Relaxed crystal structures

Nb4In2C3 (P-3m1), relaxed in r2SCAN+rVV10:
{"group": "P-3m1", "cell": {"a": 3.166, "c": 15.075}, "sites": [["C", "1a", 0, 0, 0], ["Nb", "2d", "1/3", "2/3", 0.0882], ["C", "2d", "2/3", "1/3", 0.1742], ["Nb", "2c", 0, 0, 0.2507], ["In", "2d", "1/3", "2/3", 0.413]]}

Nb4C3Bi2 (P-3m1), relaxed in r2SCAN+rVV10:
{"group": "P-3m1", "cell": {"a": 3.219, "c": 16.344}, "sites": [["C", "1a", 0, 0, 0], ["Nb", "2d", "1/3", "2/3", 0.0806], ["C", "2d", "2/3", "1/3", 0.158], ["Nb", "2c", 0, 0, 0.2274], ["Bi", "2d", "1/3", "2/3", 0.3806]]}

Nb4C3Sb2 (P-3m1), relaxed in r2SCAN+rVV10:
{"group": "P-3m1", "cell": {"a": 3.191, "c": 16.194}, "sites": [["C", "1a", 0, 0, 0], ["Nb", "2d", "1/3", "2/3", 0.0815], ["C", "2d", "2/3", "1/3", 0.1601], ["Nb", "2c", 0, 0, 0.231], ["Sb", "2d", "1/3", "2/3", 0.3786]]}

Nb4Pb2C3 (P-3m1), relaxed in r2SCAN+rVV10:
{"group": "P-3m1", "cell": {"a": 3.187, "c": 16.507}, "sites": [["C", "1a", 0, 0, 0], ["Nb", "2d", "1/3", "2/3", 0.0803], ["C", "2d", "2/3", "1/3", 0.1583], ["Nb", "2c", 0, 0, 0.228], ["Pb", "2d", "1/3", "2/3", 0.3863]]}

Nb4Sn2C3 (P-3m1), relaxed in r2SCAN+rVV10:
{"group": "P-3m1", "cell": {"a": 3.215, "c": 14.603}, "sites": [["C", "1a", 0, 0, 0], ["Nb", "2d", "1/3", "2/3", 0.0903], ["C", "2d", "2/3", "1/3", 0.1767], ["Nb", "2c", 0, 0, 0.2553], ["Sn", "2d", "1/3", "2/3", 0.4136]]}

Nb4Tl2C3 (P-3m1), relaxed in r2SCAN+rVV10:
{"group": "P-3m1", "cell": {"a": 3.183, "c": 15.272}, "sites": [["C", "1a", 0, 0, 0], ["Nb", "2d", "1/3", "2/3", 0.0868], ["C", "2d", "2/3", "1/3", 0.1715], ["Nb", "2c", 0, 0, 0.2461], ["Tl", "2d", "1/3", "2/3", 0.4101]]}

Nb9Sn4C6 (R-3m), relaxed in r2SCAN+rVV10:
{"group": "R-3m", "cell": {"a": 3.194, "c": 94.38}, "sites": [["Nb", "3a", 0, 0, 0], ["C", "6c", 0, 0, 0.3472], ["Nb", "6c", 0, 0, 0.3071], ["Sn", "6c", 0, 0, 0.0511], ["Nb", "6c", 0, 0, 0.2572], ["C", "6c", 0, 0, 0.4218], ["Nb", "6c", 0, 0, 0.1023], ["C", "6c", 0, 0, 0.2172], ["Nb", "6c", 0, 0, 0.4621], ["Sn", "6c", 0, 0, 0.1531]]}

Nb2Sn2C (R-3m), relaxed in r2SCAN+rVV10:
{"group": "R-3m", "cell": {"a": 3.272, "c": 28.135}, "sites": [["Nb", "6c", 0, 0, 0.3745], ["Sn", "6c", 0, 0, 0.2117], ["C", "3a", 0, 0, 0]]}

Nb8Sn3C6 (P-6m2), relaxed in r2SCAN+rVV10:
{"group": "P-6m2", "cell": {"a": 3.193, "c": 27.246}, "sites": [["Sn", "1a", 0, 0, 0], ["Nb", "2h", "1/3", "2/3", 0.0872], ["C", "2i", "2/3", "1/3", 0.1292], ["Nb", "2g", 0, 0, 0.1757], ["C", "2h", "1/3", "2/3", 0.2245], ["Nb", "2i", "2/3", "1/3", 0.273], ["C", "2g", 0, 0, 0.3193], ["Nb", "2h", "1/3", "2/3", 0.3616], ["Sn", "2i", "2/3", "1/3", 0.4472]]}

Nb6Sn3C4 (P-31m), relaxed in r2SCAN+rVV10:
{"group": "P-31m", "cell": {"a": 5.571, "c": 14.591}, "sites": [["C", "2c", "1/3", "2/3", 0], ["Nb", "6k", 0.3532, 0, 0.0894], ["C", "6k", 0.6661, 0, 0.1747], ["Nb", "2e", 0, 0, 0.2502], ["Nb", "4h", "1/3", "2/3", 0.2574], ["Sn", "6k", 0.3316, 0, 0.4122]]}

Nb16Sn5C12 (P-6m2), relaxed in r2SCAN+rVV10:
{"group": "P-6m2", "cell": {"a": 3.188, "c": 51.717}, "sites": [["Sn", "1a", 0, 0, 0], ["Nb", "2h", "1/3", "2/3", 0.0459], ["C", "2i", "2/3", "1/3", 0.0681], ["Nb", "2g", 0, 0, 0.0927], ["C", "2h", "1/3", "2/3", 0.1183], ["Nb", "2i", "2/3", "1/3", 0.1439], ["C", "2g", 0, 0, 0.1685], ["Nb", "2h", "1/3", "2/3", 0.1908], ["Sn", "2i", "2/3", "1/3", 0.2366], ["Nb", "2h", "1/3", "2/3", 0.2825], ["C", "2g", 0, 0, 0.3047], ["Nb", "2i", "2/3", "1/3", 0.3293], ["C", "2h", "1/3", "2/3", 0.355], ["Nb", "2g", 0, 0, 0.3806], ["C", "2i", "2/3", "1/3", 0.405], ["Nb", "2h", "1/3", "2/3", 0.4274], ["Sn", "2g", 0, 0, 0.4724]]}

Nb4C3Sb2 (R-3m), relaxed in r2SCAN+rVV10:
{"group": "R-3m", "cell": {"a": 3.19, "c": 48.935}, "sites": [["C", "3a", 0, 0, 0], ["Nb", "6c", 0, 0, 0.3603], ["C", "6c", 0, 0, 0.2803], ["Nb", "6c", 0, 0, 0.0765], ["Sb", "6c", 0, 0, 0.4588]]}

Nb16Sn5C12 (P-6m2), relaxed in r2SCAN:
{"group": "P-6m2", "cell": {"a": 3.194, "c": 51.863}, "sites": [["Sn", "1a", 0, 0, 0], ["Nb", "2h", "1/3", "2/3", 0.046], ["C", "2i", "2/3", "1/3", 0.0682], ["Nb", "2g", 0, 0, 0.0927], ["C", "2h", "1/3", "2/3", 0.1183], ["Nb", "2i", "2/3", "1/3", 0.1439], ["C", "2g", 0, 0, 0.1685], ["Nb", "2h", "1/3", "2/3", 0.1906], ["Sn", "2i", "2/3", "1/3", 0.2366], ["Nb", "2h", "1/3", "2/3", 0.2826], ["C", "2g", 0, 0, 0.3047], ["Nb", "2i", "2/3", "1/3", 0.3292], ["C", "2h", "1/3", "2/3", 0.3549], ["Nb", "2g", 0, 0, 0.3805], ["C", "2i", "2/3", "1/3", 0.4049], ["Nb", "2h", "1/3", "2/3", 0.4272], ["Sn", "2g", 0, 0, 0.4722]]}

Nb16Sn5C12 (P63/mmc), relaxed in r2SCAN+rVV10:
{"group": "P6_3/mmc", "cell": {"a": 3.19, "c": 102.793}, "sites": [["Sn", "2c", "1/3", "2/3", 0.25], ["Nb", "4e", 0, 0, 0.2269], ["C", "4f", "2/3", "1/3", 0.2157], ["Nb", "4f", "1/3", "2/3", 0.2034], ["C", "4e", 0, 0, 0.1905], ["Nb", "4f", "2/3", "1/3", 0.1776], ["C", "4f", "1/3", "2/3", 0.1652], ["Nb", "4e", 0, 0, 0.154], ["Sn", "4f", "2/3", "1/3", 0.131], ["Nb", "4e", 0, 0, 0.1079], ["C", "4f", "1/3", "2/3", 0.0968], ["Nb", "4f", "2/3", "1/3", 0.0844], ["C", "4e", 0, 0, 0.0714], ["Nb", "4f", "1/3", "2/3", 0.0586], ["C", "4f", "2/3", "1/3", 0.0463], ["Nb", "4e", 0, 0, 0.035], ["Sn", "4f", "1/3", "2/3", 0.0124]]}
